Relaxed crystal structures

CrNiAs2 (P-3m1), relaxed in r2SCAN:
{"group": "P-3m1", "cell": {"a": 3.643, "c": 5.345}, "sites": [["Cr", "1a", 0, 0, 0], ["Ni", "1b", 0, 0, 0.5], ["As", "2d", "1/3", "2/3", 0.2745]]}
